Relaxed structures from a DFT study of a free-standing (111) film of 8 cation layers cut from monoclinic (P21/c) HfO2; with 4 H2O taken up on each face per 49 Å² cell

They can include metastable forms, forms that only their symmetry keeps from distorting, and reference structures, such as a clean host or a free molecule. Many lattices were held, and may come from another functional. Learned potentials proposed many of the starting structures, and made any amorphous part.

A film (16 H, 32 Hf and 72 O atoms), relaxed in r2SCAN+rVV10:
120
Lattice="7.2621 0 0 -3.1046 6.6914 0 0 0 38.7" pbc="T T F"
H 4.057 0.043 6.992
H 4.162 1.585 7.008
O 4.68 0.776 7.121
H 3.398 4.903 7.105
H 0.856 2.784 7.207
O 1.696 2.272 7.316
H 2.423 2.931 7.262
H -1.48 3.635 7.489
O 3.862 4.21 7.588
H -1.838 5.779 7.695
O -0.603 3.444 7.863
O -1.112 6.128 8.231
H -0.483 1.935 8.267
O -0.31 1.057 8.738
O 1.642 5.334 8.683
O 3.554 2.034 9.164
Hf 1.727 1.154 9.401
Hf 5.034 0.556 9.456
Hf -0.151 4.615 9.54
Hf 3.203 4.133 9.602
O 1.277 3.144 10.011
O 5.183 4.273 10.167
O 0.057 6.554 10.417
O 3.011 5.911 10.675
O 5.512 1.645 11.141
O 1.098 0.953 11.383
O 3.255 3.329 11.624
O -0.116 4.349 11.776
Hf 5.23 3.401 12.127
Hf 1.375 2.913 12.259
Hf 6.494 0.241 12.394
Hf -0.485 6.422 12.484
O -2.372 5.478 12.842
O 1.489 6.53 13.01
O -0.47 2.198 13.248
O 2.33 1.466 13.519
O 1.842 3.95 13.948
O 4.647 3.231 14.19
O -0.41 5.543 14.424
O 3.45 6.647 14.608
Hf 1.557 5.682 14.978
Hf -2.319 5.188 15.054
Hf 2.802 2.525 15.209
Hf 6.19 2.036 15.284
O 4.291 1.067 15.65
O 0.892 2.17 15.842
O 3.097 4.49 16.065
O -1.382 3.755 16.338
O -1.834 6.25 16.735
O 0.951 5.519 17.014
O 6.259 1.136 17.23
O 2.863 2.251 17.419
Hf 0.96 1.282 17.784
Hf 4.351 0.793 17.869
Hf -0.899 4.82 18.018
Hf 2.491 4.327 18.103
O 0.591 3.36 18.467
O 4.454 4.475 18.656
O 2.501 0.093 18.874
O 2.18 6.05 19.154
O 4.837 1.857 19.545
O 0.358 1.123 19.825
O 2.562 3.431 20.044
O -0.836 4.547 20.233
Hf 4.525 3.58 20.597
Hf 0.653 3.087 20.682
Hf 5.769 0.423 20.83
Hf -1.206 6.625 20.916
O 4.153 5.656 21.281
O 3.862 0.08 21.469
O 6.065 2.388 21.686
O 1.587 1.657 21.965
O 1.137 4.152 22.361
O 3.919 3.418 22.635
O -1.138 5.737 22.858
O 5.829 0.15 23.05
Hf 0.825 5.871 23.416
Hf 4.213 5.382 23.491
Hf 2.073 2.72 23.646
Hf 5.459 2.226 23.721
O 3.565 1.26 24.092
O 0.163 2.366 24.276
O 2.369 4.677 24.51
O 5.174 3.958 24.752
O -2.577 6.442 25.18
O 0.224 5.71 25.451
O 5.527 1.378 25.689
O 2.125 2.43 25.857
Hf 0.238 1.486 26.216
Hf 3.626 0.976 26.305
Hf -1.622 4.995 26.44
Hf 1.785 4.508 26.572
O -0.131 3.559 26.923
O 3.76 4.579 27.076
O 1.759 0.264 27.316
O 1.503 6.263 27.559
O 4.003 1.998 28.025
O -0.304 1.354 28.283
O 1.832 3.636 28.532
O -1.524 4.764 28.688
Hf 3.812 3.775 29.097
Hf 5.085 0.662 29.244
Hf -0.097 3.293 29.159
Hf 1.13 0.062 29.298
O 3.46 5.875 29.535
O 3.167 0.159 29.962
O 5.372 2.574 30.016
H 0.235 5.972 30.432
O 0.864 1.78 30.469
O 0.355 4.464 30.837
H 1.59 2.128 31.005
O 3.153 3.701 31.112
H 1.233 4.272 31.21
H 4.591 4.978 31.438
O -1.944 5.637 31.385
H -1.104 5.124 31.493
O 5.441 0.44 31.579
H 3.616 3.007 31.596
H 6.073 1.164 31.708
H 2.845 6.315 31.69

A film (16 H, 32 Hf and 72 O atoms), relaxed in r2SCAN+rVV10:
120
Lattice="7.2621 0 0 -3.1046 6.6914 0 0 0 39" pbc="T T F"
H 4.088 0.024 6.988
H 4.156 1.57 6.997
O 4.692 0.773 7.115
H 3.41 4.914 7.099
H 0.871 2.79 7.195
O 1.712 2.279 7.306
H 2.438 2.939 7.253
H -1.463 3.643 7.474
O 3.878 4.223 7.581
H -1.832 5.778 7.693
O -0.585 3.453 7.848
O -1.105 6.131 8.224
H -0.47 1.947 8.257
O -0.298 1.069 8.73
O 1.655 5.339 8.673
O 3.568 2.038 9.154
Hf 5.048 0.561 9.447
Hf 1.74 1.16 9.391
Hf -0.137 4.62 9.531
Hf 3.217 4.138 9.593
O 1.291 3.15 10.002
O 5.198 4.272 10.157
O 0.071 6.558 10.407
O 3.03 5.917 10.662
O 5.523 1.647 11.134
O 1.113 0.958 11.374
O 3.269 3.338 11.616
O -0.102 4.352 11.768
Hf 5.245 3.403 12.118
Hf 1.39 2.917 12.251
Hf 6.509 0.243 12.385
Hf -0.469 6.425 12.474
O -2.356 5.481 12.832
O 1.505 6.528 13
O -0.455 2.199 13.24
O 2.351 1.47 13.508
O 1.854 3.949 13.943
O 4.663 3.234 14.182
O -0.395 5.551 14.416
O 3.466 6.647 14.6
Hf -2.302 5.189 15.046
Hf 1.573 5.683 14.97
Hf 2.819 2.525 15.201
Hf 6.208 2.037 15.276
O 4.31 1.068 15.642
O 0.911 2.164 15.834
O 3.115 4.488 16.058
O -1.359 3.758 16.327
O -1.821 6.246 16.732
O 0.97 5.519 17.007
O 6.276 1.141 17.225
O 2.88 2.248 17.413
Hf 0.978 1.28 17.778
Hf 4.37 0.791 17.863
Hf -0.88 4.817 18.012
Hf 2.51 4.324 18.097
O 0.611 3.358 18.461
O 4.475 4.465 18.649
O 2.521 0.088 18.869
O 2.204 6.049 19.145
O 4.851 1.849 19.544
O 0.378 1.119 19.821
O 2.581 3.434 20.04
O -0.817 4.541 20.23
Hf 4.546 3.574 20.591
Hf 0.674 3.082 20.678
Hf 5.79 0.416 20.826
Hf -1.184 6.62 20.913
O 4.176 5.651 21.276
O 3.885 0.066 21.466
O 6.086 2.379 21.681
O 1.617 1.654 21.957
O 1.152 4.142 22.364
O 3.942 3.411 22.631
O -1.118 5.738 22.859
O 5.85 0.139 23.049
Hf 0.847 5.862 23.417
Hf 4.236 5.373 23.488
Hf 2.097 2.711 23.644
Hf 5.481 2.217 23.717
O 3.589 1.252 24.091
O 0.19 2.345 24.269
O 2.394 4.662 24.509
O 5.206 3.951 24.745
O -2.566 6.421 25.188
O 0.25 5.7 25.455
O 5.55 1.381 25.685
O 2.148 2.416 25.86
Hf 0.262 1.471 26.206
Hf 3.657 0.966 26.308
Hf -1.602 4.973 26.445
Hf 1.812 4.494 26.577
O -0.111 3.545 26.927
O 3.791 4.545 27.086
O 1.791 0.243 27.309
O 1.565 6.261 27.542
O 4.027 1.979 28.038
O -0.287 1.326 28.269
O 1.845 3.652 28.538
O -1.498 4.743 28.727
Hf 3.832 3.75 29.126
Hf 5.122 0.637 29.245
Hf -0.074 3.258 29.161
Hf 1.168 0.06 29.281
O 3.519 5.845 29.576
O 3.226 0.101 29.919
O 5.404 2.544 30.043
O 0.956 1.768 30.444
H 0.276 5.904 30.38
H 1.767 2.24 30.797
O 0.304 4.427 30.865
O 2.948 3.349 30.991
H 1.163 4.218 31.271
H -1.063 5.156 31.489
O -1.811 5.823 31.51
O 5.506 0.374 31.576
H 3.607 3.049 31.622
H 3.103 6.391 31.571
H 5.946 1.229 31.705
H -1.45 6.564 32.012

A film (16 H, 32 Hf and 72 O atoms), relaxed in r2SCAN+rVV10:
120
Lattice="7.2621 0 0 -3.1046 6.6914 0 0 0 39.3" pbc="T T F"
H 1.243 1.34 6.987
H 1.111 6.672 7.295
O 4.656 0.835 7.425
H 3.955 1.51 7.429
H 3.448 4.858 7.384
O 1.604 2.08 7.49
H 0.855 2.746 7.513
H -1.37 3.683 7.733
O 4.108 4.556 8.014
O -0.513 3.472 8.139
H -1.973 5.662 8.206
H -0.482 1.995 8.622
O -1.16 6.133 8.558
O 1.652 5.357 8.959
O -0.326 1.106 9.081
O 3.537 2.057 9.424
Hf 1.731 1.151 9.72
Hf 5.038 0.573 9.757
Hf -0.133 4.645 9.841
Hf 3.223 4.152 9.876
O 1.291 3.158 10.276
O 5.209 4.253 10.466
O 0.081 6.577 10.733
O 3.024 5.921 10.967
O 5.493 1.643 11.457
O 1.106 0.966 11.692
O 3.264 3.352 11.914
O -0.096 4.358 12.074
Hf 5.242 3.408 12.423
Hf 1.394 2.929 12.555
Hf 6.501 0.246 12.694
Hf -0.471 6.431 12.795
O -2.358 5.486 13.141
O 1.502 6.527 13.317
O -0.459 2.205 13.545
O 2.352 1.48 13.816
O 1.851 3.954 14.251
O 4.658 3.239 14.491
O -0.398 5.553 14.729
O 3.464 6.653 14.909
Hf 1.571 5.687 15.282
Hf -2.307 5.192 15.355
Hf 2.816 2.532 15.51
Hf 6.204 2.042 15.582
O 4.305 1.072 15.95
O 0.906 2.172 16.14
O 3.11 4.495 16.367
O -1.368 3.761 16.638
O -1.824 6.253 17.038
O 0.963 5.525 17.316
O 6.271 1.142 17.53
O 2.875 2.255 17.72
Hf 0.972 1.286 18.084
Hf 4.364 0.798 18.169
Hf -0.886 4.825 18.319
Hf 2.503 4.332 18.405
O 0.603 3.364 18.767
O 4.467 4.478 18.956
O 2.514 0.097 19.175
O 2.193 6.055 19.454
O 4.848 1.86 19.846
O 0.369 1.127 20.125
O 2.574 3.437 20.344
O -0.824 4.551 20.533
Hf 4.538 3.584 20.895
Hf 0.665 3.091 20.981
Hf 5.781 0.426 21.131
Hf -1.193 6.629 21.216
O 4.166 5.66 21.581
O 3.874 0.082 21.77
O 6.077 2.391 21.984
O 1.602 1.662 22.263
O 1.147 4.156 22.662
O 3.931 3.421 22.933
O -1.127 5.744 23.16
O 5.841 0.153 23.35
Hf 0.837 5.874 23.718
Hf 4.225 5.384 23.79
Hf 2.086 2.724 23.945
Hf 5.469 2.23 24.018
O 3.577 1.264 24.391
O 0.177 2.364 24.571
O 2.382 4.678 24.809
O 5.189 3.962 25.049
O -2.573 6.437 25.484
O 0.237 5.713 25.755
O 5.538 1.39 25.983
O 2.136 2.431 26.159
Hf 0.249 1.486 26.506
Hf 3.644 0.98 26.606
Hf -1.615 4.988 26.745
Hf 1.798 4.509 26.877
O -0.125 3.559 27.226
O 3.776 4.567 27.386
O 1.777 0.26 27.608
O 1.547 6.275 27.844
O 4.017 1.997 28.333
O -0.302 1.341 28.567
O 1.831 3.664 28.834
O -1.512 4.76 29.024
Hf 3.818 3.767 29.424
Hf 5.107 0.654 29.543
Hf -0.088 3.273 29.459
Hf 1.152 0.076 29.58
O 3.504 5.861 29.876
O 3.209 0.121 30.219
O 5.389 2.561 30.341
O 0.939 1.785 30.742
H 0.261 5.924 30.679
H 1.751 2.256 31.094
O 0.291 4.446 31.161
O 2.933 3.363 31.286
H 1.149 4.235 31.567
H -1.076 5.171 31.787
O -1.825 5.837 31.81
O 5.489 0.389 31.875
H 3.593 3.06 31.916
H 3.085 6.405 31.87
H 5.93 1.243 32.007
H -1.464 6.577 32.313
